Relaxed structures: CaZr on amorphous Al2O3

The learned potential PET-MAD made the oxide and the electrode by melting and quenching. DFT then relaxed the atoms toward forces of 0.1 eV/Å.

A periodic stack of oxide and electrode (Al58Ca18O87Zr18), relaxed in r2SCAN:
181
Lattice="10.5 0 0 0 10.5 0 0 0 26.8926" pbc="T T T"
O 0.593 6.652 0.137
O 4.307 10.004 0.144
O 8.528 2.216 0.296
Al 1.307 2.844 0.434
O 6.178 6.496 0.388
O 8.436 8.254 0.392
Al 8.312 10.04 0.361
O 8.808 5.77 0.536
O 3.095 2.344 0.608
Al 4.411 1.131 0.657
O 10.436 3.896 0.975
O 1.665 9.335 1.035
Al 4.824 5.608 1.119
O 0.76 1.314 1.372
Al 10.376 5.572 1.42
O 3.141 6.177 1.438
Al 7.35 7.288 1.425
O 8.003 0.24 1.958
Al 8.509 1.957 2.05
O 5.368 1.08 2.135
O 6.511 8.57 2.323
O 5.387 4.777 2.509
O 7.306 3.155 2.59
Al 1.745 9.351 2.786
O 0.634 6.035 2.928
Al 6.433 10.251 2.925
Al 2.406 6.322 3.041
O 7.447 6.479 3.012
Al 0.664 1.157 3.145
O 9.716 2.178 3.272
Al 5.877 2.325 3.28
O 2.384 0.366 3.441
Al 7.455 4.762 3.384
O 0.095 9.871 3.361
O 2.367 7.968 3.731
Al 6.321 7.68 3.999
O 9.101 4.681 4.077
O 2.974 5.011 4.074
O 6.817 1.093 4.189
Al 4.798 4.81 4.155
O 4.656 2.978 4.348
O 5.588 9.362 4.33
Al 10.26 5.942 4.541
O 4.947 6.604 4.584
Al 10.042 3.135 4.785
O 0.997 1.94 4.866
O 6.534 4.561 4.904
Al 10.228 9.33 5.001
Al 2.203 0.696 5.196
O 0.115 7.563 5.245
O 0.559 4.591 5.483
O 7.211 7.589 5.615
Al 2.026 8.076 5.597
Al 2.288 4.766 5.714
O 8.787 10.086 5.699
Al 7.575 1.1 5.783
O 8.659 2.596 5.839
O 1.325 9.736 5.786
Al 4.904 9.934 5.83
O 3.835 0.877 5.904
Al 4.54 2.519 6.069
Al 4.332 6.97 6.216
O 3.76 8.645 6.227
Al 7.349 3.763 6.257
O 2.594 6.46 6.252
O 6.251 2.387 6.621
O 3.404 3.756 6.623
Al 7.721 8.989 6.603
O 6.456 10.271 6.746
Al 7.111 6.588 7.203
O 7.852 5.005 7.365
O 5.372 6.625 7.55
O 7.949 7.949 7.975
Ca 9.68 4.364 8.833
Ca 3.075 4.069 8.936
Ca 6.666 0.876 9.014
Ca 4.549 7.733 9.544
Ca 0.625 0.488 10.03
Ca 8.655 8.116 10.082
Ca 6.564 4.317 10.456
Ca 4.11 1.596 11.421
Zr 0.983 3.67 11.735
Zr 1.461 6.576 11.761
Zr 8.77 2.199 12.141
Zr 9.164 5.575 12.17
Zr 3.982 5.03 12.368
Zr 5.984 7.116 12.511
Zr 3.115 9.119 12.454
Zr 7.018 9.901 12.498
Zr 1.115 1.202 13.109
Zr 10.447 8.769 13.13
Zr 7.236 4.419 13.952
Zr 2.89 7.101 14.435
Zr 10.042 3.341 14.467
Ca 5.157 1.916 14.56
Zr 2.353 4.078 14.611
Zr 7.976 7.485 14.614
Zr 5.316 8.946 14.777
Zr 0.242 6.193 14.877
Zr 5.306 5.693 15.178
Ca 8.438 0.508 15.329
Ca 2.233 10.263 15.781
Ca 8.274 4.72 17.263
Ca 2.921 6.251 17.628
Ca 10.104 8.341 17.603
Ca 0.709 2.442 17.884
Ca 6.272 8.332 17.909
Ca 4.956 2.624 18.099
O 4.546 4.635 19.316
Ca 3.123 9.82 19.273
O 7.595 4.298 19.435
O 1.824 5.632 19.527
O 9.534 7.206 19.532
O 5.976 1.743 19.924
Al 6.161 5.108 19.948
O 6.593 6.815 19.966
O 7.397 9.262 19.974
Al 9.048 3.596 20.319
Al 0.378 6.324 20.282
Al 3.214 5.021 20.412
Al 6.46 0.122 20.538
Al 8.119 7.707 20.49
Al 5.065 7.828 20.699
O 4.833 9.861 21.099
O 10.191 4.898 21.24
O 3.814 6.467 21.329
Al 6.21 2.67 21.431
O 5.8 4.498 21.643
O 1.037 7.397 21.574
O 8.038 3.011 21.782
O 2.554 4.046 21.766
O 6.915 0.797 22.095
O 8.673 7.452 22.186
O 5.963 7.502 22.348
O 4.673 2.102 22.419
Al 4.37 0.287 22.493
Al 0.879 4.486 22.49
Al 2.517 6.843 22.594
O 2.619 0.644 22.824
Al 5.393 5.835 22.785
Al 2.778 2.566 22.872
Al 8.011 1.774 23.029
Al 10.305 7.362 23.055
O 1.019 2.916 23.264
O 2.986 8.436 23.402
O 1.097 5.978 23.469
Al 7.439 7.52 23.575
O 0.22 9.145 23.552
O 3.903 6.071 23.753
Al 1.877 9.787 23.762
O 9.414 1.154 23.893
O 5.013 0.193 24.141
O 7.743 9.301 24.094
O 6.641 5.882 24.163
Al 5.114 1.974 24.332
O 6.873 2.258 24.319
Al 9.372 9.929 24.422
O 3.589 2.893 24.46
Al 10.468 2.481 24.588
O 9.213 7.21 24.624
Al 4.093 7.595 24.58
O 5.636 8.159 25.033
Al 6.246 9.76 25.008
O 9.596 3.848 25.084
O 1.954 9.994 25.51
Al 6.291 5.4 25.827
O 0.894 1.839 25.894
O 3.073 7.474 26.023
Al 7.046 2.191 26.14
Al 3.631 3.433 26.144
O 7.05 0.259 26.231
O 5.215 2.134 26.234
O 9.764 10.112 26.188
O 7.18 4.008 26.322
Al 9.478 7.11 26.337
O 2.096 4.344 26.429
O 4.636 4.866 26.388
Al 8.944 3.972 26.678
Al 2.238 6.068 26.709
Al 2.913 9.101 26.714
Al 0.842 0.244 26.787

A periodic stack of oxide and electrode (Al58Ca18O87Zr18), relaxed in r2SCAN:
181
Lattice="10.5 0 0 0 10.5 0 0 0 25.8125" pbc="T T T"
O 10.216 0.739 0.003
Al 5.86 2.534 0.063
O 7.738 2.513 0.06
O 5.476 0.899 0.257
O 2.533 1.581 0.367
O 7.223 7.675 0.362
O 2.368 9.662 0.48
Al 8.587 1.056 0.753
Al 2.417 7.741 0.8
Al 0.498 9.74 0.916
O 4.27 7.88 1.057
O 0.258 3.012 1.234
O 5.413 3.572 1.429
Al 1.524 4.411 1.415
Al 6.763 4.767 1.5
O 2.459 6.086 1.561
O 0.816 8.116 1.7
Al 2.64 0.607 1.798
O 0.047 5.213 2.145
Al 7.466 7.543 2.144
O 6.209 6.262 2.156
O 1.027 0.25 2.45
O 8.799 0.599 2.386
Al 9.665 3.709 2.458
O 7.886 4.038 2.649
Al 0.134 6.865 2.718
Al 4.832 7.827 2.743
Al 4.332 3.143 2.815
O 2.772 4 2.82
O 3.868 1.389 2.915
O 8.911 7.189 3.132
O 6.418 8.578 3.142
Al 2.793 5.734 3.249
Al 10.143 0.822 3.471
O 3.929 9.19 3.663
O 10.131 2.608 3.78
O 4.206 6.535 3.87
O 1.399 6.531 3.975
O 5.324 3.606 4.241
Al 4.411 0.366 4.256
Al 7.167 4.219 4.329
O 9.108 4.955 4.833
O 6.856 5.905 4.929
Al 8.556 6.665 4.915
Al 6.481 9.075 4.867
O 6.102 0.314 4.963
O 10.047 0.041 5.098
O 7.778 2.812 5.202
Al 9.482 3.324 5.266
Al 5.219 6.357 5.373
Al 3.508 8.776 5.448
O 7.937 8.396 5.457
O 3.451 0.032 5.71
Al 1.171 6.655 5.724
O 10.072 7.357 5.708
O 5.185 8.117 5.728
Al 4.55 3.48 5.948
Al 9.505 9.027 5.942
O 2.956 2.7 6.024
Al 6.967 1.546 6.138
O 2.31 7.878 6.316
O 4.487 5.18 6.39
O 10.437 2.678 6.527
O 1.429 5.155 6.501
O 5.636 2.439 6.839
Al 10.125 0.864 6.859
Al 1.54 3.451 7.009
O 8.272 0.934 7.112
Al 3.064 1.133 7.142
O 1.325 0.774 7.481
O 9.91 9.568 7.536
Ca 3.101 5.665 8.158
Ca 1.474 9.14 8.327
Ca 5.315 2.363 9.19
Ca 8.364 10.192 9.23
Ca 9.826 4.957 9.315
Ca 1.728 2.054 9.768
Ca 4.7 8.444 10.153
Zr 3.371 5.186 11.432
Zr 8.411 2.659 11.456
Zr 6.148 4.975 11.609
Ca 0.856 7.483 11.709
Zr 6.079 0.398 12.166
Zr 0.881 3.936 12.411
Zr 7.495 7.995 12.4
Zr 4.119 2.744 12.53
Zr 8.897 5.417 12.483
Ca 1.745 0.306 12.835
Zr 8.918 0.514 13.238
Ca 4.202 8.156 13.654
Zr 6.779 2.581 14.046
Zr 9.414 3.43 14.55
Zr 9.678 8.55 14.636
Zr 6.869 9.62 14.712
Zr 4.404 0.988 14.85
Ca 4.476 5.038 14.771
Zr 0.44 5.955 15.004
Zr 7.862 6.172 15.193
Ca 1.813 2.781 15.523
Ca 2.074 8.94 16.586
Ca 8.955 0.765 16.75
Zr 9.484 7.452 17.405
Ca 6.239 2.973 17.509
Zr 9.458 4.553 17.548
Ca 5.988 7.759 17.634
Al 2.958 1.16 17.901
Ca 3.29 5.181 18.344
O 7.343 0.188 18.484
O 4.685 1.313 18.518
O 1.995 10.212 18.45
O 7.92 8.094 18.856
Al 5.773 0.132 19.201
O 9.802 0.719 19.265
Al 8.982 2.376 19.328
O 10.429 3.462 19.272
O 4.993 9.114 19.27
Al 8.551 9.715 19.389
O 2.602 2.148 19.506
O 4.97 3.791 19.527
O 4.905 6.5 19.649
Al 0.76 10.237 19.648
Al 8.261 6.52 19.75
Al 4.348 2.229 20.097
Al 1.36 3.179 20.164
O 10.169 8.901 20.182
Al 5.619 5.119 20.428
Al 4.405 7.993 20.435
O 2.302 4.673 20.49
Ca 0.674 6.456 20.579
O 7.33 5.157 20.656
O 5.742 1.135 20.759
O 2.731 7.89 20.961
O 8.328 2.446 21.124
O 7.975 10.008 21.085
O 1.488 10.466 21.311
O 8.262 7.413 21.37
Al 7.326 1.035 21.629
Al 8.348 4.164 21.716
O 0.882 2.674 21.819
O 3.95 2.681 21.871
Al 3.312 4.359 21.912
O 9.932 4.887 21.916
Al 9.303 8.905 21.874
O 5.349 8.383 21.986
O 4.925 5.106 22.117
Al 1.841 8.882 22.061
Al 0.735 1.059 22.49
Al 7.016 7.833 22.547
O 0.388 7.98 22.575
O 9.827 0.073 22.865
Al 0.513 4.034 22.967
Al 5.004 1.954 23.106
O 2.161 4.836 23.172
Al 4.406 9.3 23.208
O 6.601 1.024 23.27
O 7.531 4.111 23.308
O 8.28 8.696 23.487
O 2.688 9.213 23.558
Al 5.827 4.963 23.707
O 4.216 0.536 23.768
O 6.724 6.581 23.794
O 1.53 1.333 24.006
O 5.274 3.266 24.328
Al 0.387 7.43 24.307
O 10.159 3.281 24.351
Al 9.263 9.951 24.434
O 9.691 6.222 24.585
O 5.466 8.91 24.561
Al 2.727 0.305 24.806
Al 8.488 3.76 24.79
Al 2.802 5.413 24.788
Al 6.28 10.495 24.839
O 4.571 5.879 24.853
Al 8.087 6.658 24.985
O 1.968 6.982 25.011
O 10.417 8.866 25.212
Al 0.929 2.322 25.5
Al 5.431 7.4 25.547
O 7.897 10.355 25.469
O 2.035 4.069 25.599
O 7.638 5.045 25.783

A periodic stack of oxide and electrode (Al58Ca18O87Zr18), relaxed in r2SCAN:
181
Lattice="10.5 0 0 0 10.5 0 0 0 26.4012" pbc="T T T"
O 8.26 1.609 0.296
O 6.018 10.48 0.293
O 5.782 7.354 0.371
O 0.259 10.165 0.364
Al 6.68 8.826 0.546
Al 6.551 5.831 0.713
Al 9.444 7.148 0.764
Al 9.774 0.987 0.952
Al 3.5 6.07 1.301
Al 1.653 8.975 1.286
Al 2.419 1.6 1.512
O 5.077 5.079 1.487
O 8.11 6.301 1.635
Al 7.097 0.812 1.681
O 0.407 7.643 1.753
O 0.613 1.871 1.921
O 3.367 2.939 2.116
O 3.13 7.76 2.072
O 6.11 2.143 2.212
O 6.953 9.441 2.235
O 2.336 10.418 2.223
O 2.274 5.285 2.403
O 8.846 0.735 2.485
Al 5.121 3.525 2.498
Al 1.063 6.444 2.98
Al 8.295 5.807 3.307
Al 10.126 1.397 3.431
Al 2.649 3.834 3.535
O 10.1 5.552 3.505
O 7.233 4.467 3.695
Al 3.502 8.067 3.796
Al 6.866 8.798 3.852
Al 2.167 0.28 3.953
O 4.357 4.228 4.039
O 7.909 7.35 4.138
O 2.584 1.952 4.286
O 5.242 7.988 4.314
O 0.448 0.09 4.428
O 1.879 7.296 4.358
O 9.858 2.703 4.524
O 3.225 9.61 4.681
O 1.597 4.394 4.888
Al 10.334 4.412 4.958
O 7.204 9.991 5.061
Al 7.412 4.018 5.383
O 5.24 1.671 5.741
Al 4.567 4.819 5.701
O 8.8 5.241 5.675
Al 3.582 2.018 5.755
Al 8.428 7.051 5.824
O 9.935 8.024 5.877
Al 6.712 0.824 6.03
Al 1.133 7.336 5.998
Al 0.02 9.749 6.022
O 7.821 2.353 6.064
Al 5.37 7.686 6.112
Al 9.576 2.187 6.263
O 4.157 6.424 6.282
O 6.102 4.455 6.411
O 3.492 3.629 6.504
Al 3.171 9.725 6.497
O 1.576 8.951 6.647
O 6.958 7.302 6.723
O 2.759 0.871 6.782
O 0.042 3.576 6.756
Al 1.798 4.201 6.918
O 9.971 0.629 6.974
O 1.323 5.981 7.047
O 4.688 9.051 7.051
O 6.597 0.523 7.791
Ca 5.6 2.846 8
Ca 1.5 1.158 8.621
Ca 3.098 6.379 8.573
Al 5.583 9.737 8.65
Ca 6.861 6.436 8.836
Ca 10.221 4.706 8.885
Ca 8.443 0.686 9.164
Ca 10.476 8.174 10.442
Zr 2.63 3.565 10.463
Ca 4.912 1.301 11.348
Ca 3.77 8.383 11.375
Ca 7.572 3.819 11.53
Ca 7.197 8.649 11.527
Zr 0.198 2.979 11.827
Zr 4.668 5.258 11.842
Zr 1.567 0.436 11.891
Zr 1.638 5.753 12.294
Zr 8.883 0.775 12.877
Zr 9.2 6.33 13.422
Zr 2.787 3.126 13.489
Zr 0.783 8.421 13.848
Zr 6.101 0.099 14.17
Zr 6.255 7.163 14.193
Zr 3.417 9.854 14.257
Zr 9.552 3.516 14.54
Zr 3.651 6.379 14.549
Zr 0.691 0.903 14.617
Ca 6.183 3.772 14.771
Zr 8.508 8.95 15.126
Zr 1.148 5.398 15.253
Zr 8.304 1.242 15.917
Ca 3.801 1.667 16.613
Ca 5.556 8.82 16.907
Ca 8.655 6.062 16.985
Ca 1.446 8.798 17.037
Ca 0.333 2.452 17.619
Ca 4.503 5.319 18.042
O 8.876 1.206 18.057
Al 8.365 9.9 18.282
O 9.776 9.147 19.239
Al 7.905 1.956 19.323
O 9.05 6.049 19.3
O 2.013 9.121 19.286
O 6.325 5.79 19.46
O 6.687 3.236 19.629
O 7.22 0.316 19.679
O 4.644 1.112 19.733
O 3.139 6.231 19.682
O 4.933 8.559 19.703
Al 2.802 1.593 19.764
O 0.775 1.399 19.862
Al 7.831 4.81 19.927
Al 0.644 10.043 19.95
O 9.095 3.179 19.967
O 3.544 3.47 20.046
Al 3.126 7.99 20.014
Al 9.216 7.635 20.146
Al 5.161 2.725 20.308
Al 6.177 7.32 20.287
Al 5.644 10.21 20.281
O 7.63 8.165 20.567
Al 2.657 4.878 20.738
Al 0.104 2.809 20.784
O 0.865 4.477 20.991
O 10.354 7.231 21.568
O 2.74 1.12 21.66
O 8.22 5.238 21.68
O 2.747 7.851 21.728
O 0.482 9.845 21.656
Al 10.059 5.52 21.896
O 5.248 2.529 22.038
O 5.67 6.941 21.959
O 5.218 10.149 21.984
O 3.52 5.112 22.33
O 0.183 2.204 22.422
Al 1.275 0.636 22.63
Al 3.964 6.85 22.568
Al 4.252 1.132 22.698
Al 1.016 8.337 22.685
Al 6.957 5.95 22.815
Al 4.643 3.833 23.128
O 5.934 4.832 23.596
O 10.334 4.952 23.568
Al 5.406 9.301 23.572
O 1.893 9.716 23.605
O 3.535 2.608 23.787
O 1.673 6.97 23.94
Al 0.009 3.045 23.999
O 8.134 6.563 24.028
O 4.302 7.876 24.005
O 6.99 9.067 24.132
O 10.121 8.834 24.193
O 4.59 0.233 24.253
O 0.951 1.319 24.547
Al 8.465 8.303 24.524
O 8.905 3.303 24.683
Al 8.852 5.147 24.912
Al 2.377 2.34 25.03
Al 1.156 5.592 25.003
O 1.357 3.779 25.093
Al 2.908 7.649 25.06
Al 0.871 9.857 25.077
O 5.888 2.474 25.409
Al 7.498 2.92 25.738
Al 4.989 1.062 25.754
O 10.116 5.99 25.95
O 2.192 8.896 26.026
O 7.482 4.713 26.094
O 2.736 6.156 26.074
O 3.207 1.472 26.322
O 8.383 8.332 26.349

A periodic stack of oxide and electrode (Al58Ca18O87Zr18), relaxed in r2SCAN:
181
Lattice="10.5 0 0 0 10.5 0 0 0 25.7366" pbc="T T T"
O 7.523 4.875 0.021
Al 4.562 1.857 0.07
O 8.02 0.023 0.178
Al 4.691 4.878 0.624
Al 7.22 6.572 0.554
O 8.097 2.304 0.731
O 5.388 3.267 0.924
O 2.973 5.038 0.937
O 5.51 6.332 0.917
O 3.611 8.283 0.923
O 4.623 0.534 1.242
Al 3.002 10.014 1.189
Al 0.693 1.854 1.335
Al 7.15 3.621 1.339
O 0.572 6.145 1.322
Al 2.05 7.477 1.29
O 6.655 8.519 1.345
Al 8.338 0.732 1.833
O 8.452 6.764 1.794
O 2.106 0.933 1.925
O 1.378 3.312 1.957
Al 5.02 7.774 1.957
O 1.405 8.966 2.002
O 9.179 9.651 2.316
O 9.84 1.584 2.402
Al 1.987 4.918 2.516
Al 8.033 8.384 2.559
Al 9.883 6.159 2.706
O 7.164 4.473 2.841
O 2.65 6.645 2.858
Al 5.206 0.408 2.989
O 4.681 9.199 3.032
O 6.981 0.895 3.096
Al 2.554 2.274 3.146
Al 0.238 9.091 3.354
O 3.189 3.963 3.482
O 5.659 6.923 3.461
O 9.662 7.631 3.702
O 4.044 1.503 3.773
O 0.444 5.172 3.751
Al 10.213 1.508 4.074
Al 6.568 5.522 4.125
O 7.335 8.696 4.204
O 1.339 2.013 4.467
Al 2.854 7.218 4.544
Al 5.495 8.607 4.533
O 10.293 10.316 4.586
O 1.399 8.159 4.832
Al 7.125 1.017 5.025
O 8.822 2.069 4.976
O 5.536 10.413 5.026
Al 3.786 4.284 5.098
Al 8.527 7.777 5.101
O 7.823 6.213 5.244
O 5.488 4.698 5.32
Al 0.871 5.1 5.49
O 2.622 5.618 5.479
O 4.218 7.828 5.477
Al 4.344 1.289 5.554
O 5.979 2.106 5.929
O 3.359 2.891 6.082
Al 9.561 10.322 6.219
Al 1.738 1.994 6.274
O 7.881 0.142 6.387
O 2.888 0.505 6.357
O 0.554 3.587 6.39
O 9.543 8.527 6.374
Al 9.408 2.768 6.544
Al 0.738 7.908 6.464
O 0.24 6.211 6.705
Al 6.283 3.674 6.81
O 10.478 1.206 6.946
O 8.086 3.847 6.871
Ca 8.33 5.998 7.536
Ca 4.436 6.82 7.516
O 1.715 8.671 7.673
Al 2.861 10.152 7.967
Ca 6.531 0.14 8.195
Ca 0.867 4.919 8.742
Ca 4.103 3.026 9.1
Ca 0.006 1.079 9.416
Zr 1.841 8.273 9.896
Zr 4.883 8.52 10.449
Ca 7.285 4.234 10.625
Zr 3.017 0.356 10.721
Ca 8.228 8.573 10.844
Zr 3.457 5.873 11.083
Zr 5.743 0.468 12.114
Ca 10.466 6.236 12.249
Ca 1.564 2.963 12.309
Zr 0.73 9.905 12.316
Zr 5.776 6.56 12.806
Zr 3.093 8.404 12.75
Zr 4.952 3.584 13.113
Ca 8.763 1.782 13.164
Zr 2.773 5.501 13.879
Zr 3.439 0.739 14.048
Zr 7.528 4.835 14.38
Ca 8.915 8.674 14.676
Zr 5.496 9.013 14.739
Zr 6.05 1.552 15.149
Zr 4.987 5.867 15.625
Zr 3.523 3.159 15.924
Ca 2.085 8.246 15.88
Ca 0.573 1.302 16.221
Ca 10.366 5.134 16.327
Zr 3.945 0.322 17.077
Zr 7.301 7.218 17.081
Ca 6.66 3.768 17.589
Al 10.061 7.837 17.717
O 9.163 6.222 18.159
Ca 7.912 10.427 18.272
O 10.321 0.925 18.44
Ca 4.541 7.382 18.809
Al 1.144 10.236 18.798
Al 3.749 2.408 18.864
O 6.809 8.016 18.975
O 7.958 2.113 19.159
O 4.128 0.622 19.32
O 0.159 8.715 19.287
Al 9.704 2.155 19.519
O 5.26 3.247 19.627
O 10.39 3.77 19.618
Al 9.418 5.307 19.667
O 2.784 3.505 20.03
O 0.673 6.089 19.957
O 7.638 4.536 20.051
Al 6.878 2.944 20.256
O 2.78 8.185 20.341
Al 1.096 7.726 20.404
O 1.742 0.123 20.572
Al 1.505 4.636 20.557
Al 6.688 8.698 20.597
O 7.652 10.115 20.642
Al 4.231 4.449 20.653
O 5.395 5.853 20.714
Al 3.569 10.051 20.651
O 4.95 8.769 20.923
O 9.768 1.391 21.178
O 8.933 6.146 21.199
O 2.988 5.677 21.314
Al 7.139 5.856 21.254
O 6.765 1.983 21.74
Al 3.826 7.34 21.712
Al 8.155 0.791 21.823
Al 0.772 0.749 21.906
O 7.078 7.6 21.923
O 0.529 4.612 22.122
O 4.074 0.51 22.173
O 4.646 3.574 22.227
O 0.707 7.625 22.223
Al 10.204 6.186 22.34
Al 5.155 1.892 22.556
O 1.28 2.088 23.038
O 6.934 5.024 22.983
O 3.205 8.619 22.968
Al 5.12 4.968 23.195
O 4.845 6.701 23.156
O 0.937 10.173 23.331
Al 0.294 3.482 23.422
Al 6.248 7.709 23.443
O 8.472 0.573 23.473
Al 1.555 8.522 23.564
Al 4.143 10.038 23.729
O 9.138 3.194 23.999
O 9.564 5.933 24.033
O 5.158 1.383 24.245
Al 8.221 4.69 24.155
O 5.697 9.26 24.168
Al 1.618 1.001 24.48
O 1.076 4.475 24.727
O 4.264 4.543 24.659
O 7.374 7.571 24.823
Al 8.792 1.452 24.933
O 2.853 10.293 25.049
O 1.359 7.5 25.05
O 2.828 2.306 25.342
Al 2.646 4.023 25.255
Al 0.388 6.05 25.255
O 0.147 1.396 25.464
Al 6.963 9.263 25.452

A periodic stack of oxide and electrode (Al58Ca18O87Zr18), relaxed in r2SCAN:
181
Lattice="10.5 0 0 0 10.5 0 0 0 25.4209" pbc="T T T"
O 7.616 8.624 0.098
O 10.108 10.236 0.082
Al 10.019 3.453 0.482
O 1.858 6.081 0.633
O 7.082 6.021 0.676
Al 0.214 6.47 0.796
O 9.109 2.031 1.2
O 1.304 3.314 1.157
O 4.554 1.834 1.339
O 4.135 4.753 1.269
O 6.605 3.574 1.442
O 2.442 9.624 1.414
Al 7.309 1.923 1.461
O 9.892 5.019 1.485
Al 4.96 10.482 1.57
O 6.73 0.255 1.676
Al 9.947 0.518 1.663
Al 7.275 9.058 1.804
O 5.508 8.66 1.936
Al 2.771 5.603 2.01
O 0.204 7.834 2.018
Al 4.95 3.381 2.102
O 0.86 1.154 2.419
Al 7.115 6.043 2.459
Al 1.804 8.417 2.519
O 7.903 7.609 2.719
O 8.874 9.884 2.666
O 3.064 7.216 2.76
Al 2.408 0.405 2.941
Al 1.424 2.947 2.902
O 4.164 0.001 3.169
Al 9.641 4.781 3.236
Al 4.689 7.764 3.205
O 7.53 1.986 3.364
O 2.16 4.699 3.44
O 7.909 4.745 3.378
O 5.61 6.257 3.361
Al 9.495 8.018 3.368
O 2.728 2.055 3.694
O 10.427 3.318 3.84
O 5.349 3.608 3.819
O 1.549 9.573 3.862
Al 7.945 0.408 4.024
O 9.939 6.303 3.976
Al 7.245 3.43 4.454
Al 5.278 5.135 4.725
O 4.485 8.492 4.792
Al 4.862 10.221 4.779
O 6.624 10.192 4.873
O 9.418 0.479 4.976
O 9.866 8.485 5.092
Al 9.969 2.162 5.194
Al 2.346 5.117 5.248
Al 0.508 10.027 5.346
Al 2.681 1.976 5.483
O 3.921 5.96 5.487
O 1.014 1.41 5.646
O 8.482 2.917 5.688
Al 10.103 6.75 5.663
O 6.572 4.607 5.771
O 3.72 0.554 5.87
O 2.753 3.612 6.078
O 1.194 6.165 6.072
O 6.295 7.268 6.327
Al 4.578 7.5 6.284
O 8.847 6.503 6.832
Ca 7.823 8.825 6.819
O 1.385 9.485 6.764
Al 7.044 5.871 7.153
Al 2.942 10.162 7.417
O 3.749 8.432 7.505
Ca 7.301 2.921 7.646
Ca 1.638 7.579 7.942
Ca 3.54 3.987 8.258
Ca 9.412 5.573 8.963
Ca 5.357 0.266 9.446
Zr 6.281 5.411 9.938
Zr 4.285 7.289 9.881
Ca 1.989 1.062 10.535
Ca 8.721 1.188 10.853
Zr 6.923 8.176 11.069
Ca 2.032 4.931 11.514
Ca 0.145 8.199 11.586
Ca 5.105 2.939 11.988
Zr 3.946 9.158 12.043
Ca 8.483 4.633 12.54
Zr 5.34 6.434 12.814
Zr 6.37 0.145 13.279
Zr 0.846 2.251 13.849
Zr 2.689 7.178 13.853
Zr 3.61 0.797 14.22
Zr 8.083 8.122 14.217
Zr 8.902 1.172 14.257
Zr 0.925 9.609 14.55
Zr 0.202 6.476 14.746
Zr 5.02 8.693 14.85
Ca 3.353 4.238 15.173
Zr 6.41 2.497 15.45
Zr 9.128 3.978 15.683
Ca 6.561 5.935 16.501
Zr 7.244 10.224 16.567
Zr 9.539 8.422 16.826
Ca 0.159 1.165 17.126
Ca 2.508 8.143 17.118
Ca 3.897 1.083 17.532
Ca 1.123 5.039 17.89
Al 6.815 2.386 18.254
O 2.795 3.129 18.382
Al 4.45 3.843 18.444
Al 8.632 4.632 18.609
O 7.067 5.519 18.736
O 6.731 9.793 18.694
O 9.534 8.331 19.036
O 3.709 8.906 18.975
O 1.527 7.066 19.217
O 8.171 2.927 19.344
O 0.201 3.458 19.292
O 5.283 2.404 19.41
Al 8.317 9.539 19.477
O 0.74 1.164 19.637
Al 5.324 9.257 19.579
O 4.3 5.175 19.689
Al 1.814 2.801 19.803
Al 5.86 5.973 19.857
O 9.665 5.612 19.954
Al 10.425 7.201 20.01
Al 9.589 2.034 20.05
Al 2.759 7.943 20.126
O 5.792 7.687 20.193
O 8.868 0.421 20.563
O 5.086 0.026 20.847
O 2.866 1.678 20.822
O 1.872 4.323 20.95
Al 1.631 0.437 20.965
Al 0.061 4.447 21.011
O 1.867 9.204 20.984
Al 4.611 1.908 21.111
O 7.907 8.701 21.145
Al 3.415 5.074 21.468
O 3.349 6.97 21.453
O 10.029 2.828 21.575
O 6.387 5.738 21.566
O 4.632 3.638 21.757
O 0.127 7.401 21.83
Al 6.684 7.551 21.816
Al 8.577 10.074 22.103
Al 6.127 4.24 22.448
Al 0.983 8.887 22.544
Al 5.41 10.151 22.537
O 0.892 0.259 22.553
O 7.433 3.074 22.563
O 9.811 5.006 22.635
O 5.294 8.401 22.759
O 4.923 1.313 22.997
O 7.084 10.441 22.954
Al 9.278 3.304 23.126
Al 9.471 6.663 23.067
Al 3.786 7.326 23.24
O 9.659 9.175 23.207
O 3.365 5.519 23.3
O 7.684 7.071 23.351
O 9.05 1.367 23.489
Al 7.297 1.583 23.523
O 2.417 8.631 23.77
Al 0.185 0.914 24.06
O 5.862 4.535 24.186
O 0.371 2.817 24.335
O 3.606 3.151 24.663
O 4.833 6.888 24.75
O 1.896 0.902 24.843
Al 4.757 1.721 24.829
O 8.676 3.932 24.795
Al 4.198 5.003 24.778
Al 6.593 7.239 24.838
O 9.969 7.162 24.779
Al 9.245 8.82 24.866
O 6.574 1.89 25.061
Al 2.008 2.653 25.091
Al 2.744 9.865 25.093
O 4.438 10.4 25.212
Al 7.107 4.379 25.39
